Relaxed structures: Fm-3m Mg2Si(111) on Fd-3m Si(111)

3 cells of Mg2Si(111) on 4 of Si(111), with [11-2] along [10-1]; the film is strained by −0.8% and −0.8% in the plane and +0.5% along its normal. The learned potential PET-MAD placed the film on the substrate, for up to three pairs of terminations. DFT then relaxed up to 6 Å on each side of the interface, with the rest of the substrate held and the rest of the film rigid, and the same atoms of each slab alone.

The strained slab of Fm-3m Mg2Si(111) alone (42 Mg and 21 Si atoms), relaxed in r2SCAN+rVV10:
63
Lattice="7.6806 0 0 -3.8403 6.6516 0 0 0 38.4" pbc="T T F"
Mg 7.018 1.102 7.454
Mg 3.177 3.319 7.454
Mg -0.663 5.536 7.454
Si 1.897 1.102 8.154
Si 5.738 3.319 8.154
Si 1.897 5.537 8.154
Mg 4.457 1.102 9.139
Mg 0.617 3.319 9.139
Mg 4.458 5.537 9.139
Mg 1.897 1.102 10.939
Mg 5.737 3.319 10.939
Mg 1.897 5.536 10.939
Si 4.457 1.102 11.87
Si 0.617 3.319 11.87
Si 4.457 5.536 11.87
Mg 7.017 1.102 12.787
Mg 3.177 3.319 12.787
Mg -0.664 5.536 12.787
Mg 4.457 1.102 14.614
Mg 0.617 3.319 14.614
Mg 4.457 5.537 14.614
Si 7.018 1.102 15.534
Si 3.178 3.319 15.534
Si -0.662 5.537 15.534
Mg 1.897 1.102 16.456
Mg 5.737 3.319 16.456
Mg 1.897 5.536 16.456
Mg 7.018 1.102 18.283
Mg 3.177 3.319 18.283
Mg -0.663 5.537 18.283
Si 1.898 1.102 19.203
Si 5.738 3.319 19.203
Si 1.898 5.537 19.203
Mg 4.457 1.102 20.125
Mg 0.617 3.319 20.125
Mg 4.457 5.536 20.125
Mg 1.897 1.102 21.951
Mg 5.737 3.319 21.951
Mg 1.897 5.537 21.951
Si 4.458 1.102 22.872
Si 0.618 3.319 22.872
Si 4.458 5.537 22.872
Mg 7.017 1.102 23.794
Mg 3.177 3.319 23.794
Mg -0.664 5.536 23.794
Mg 4.457 1.102 25.62
Mg 0.617 3.319 25.62
Mg 4.457 5.537 25.62
Si 7.018 1.103 26.521
Si 3.178 3.32 26.521
Si -0.663 5.537 26.521
Mg 1.897 1.102 27.46
Mg 5.737 3.319 27.46
Mg 1.897 5.536 27.46
Mg 7.017 1.101 29.241
Mg 3.177 3.318 29.241
Mg -0.664 5.535 29.241
Si 1.896 1.1 30.234
Si 5.736 3.317 30.234
Si 1.896 5.534 30.234
Mg 4.454 1.101 30.939
Mg 0.614 3.319 30.939
Mg 4.454 5.536 30.939
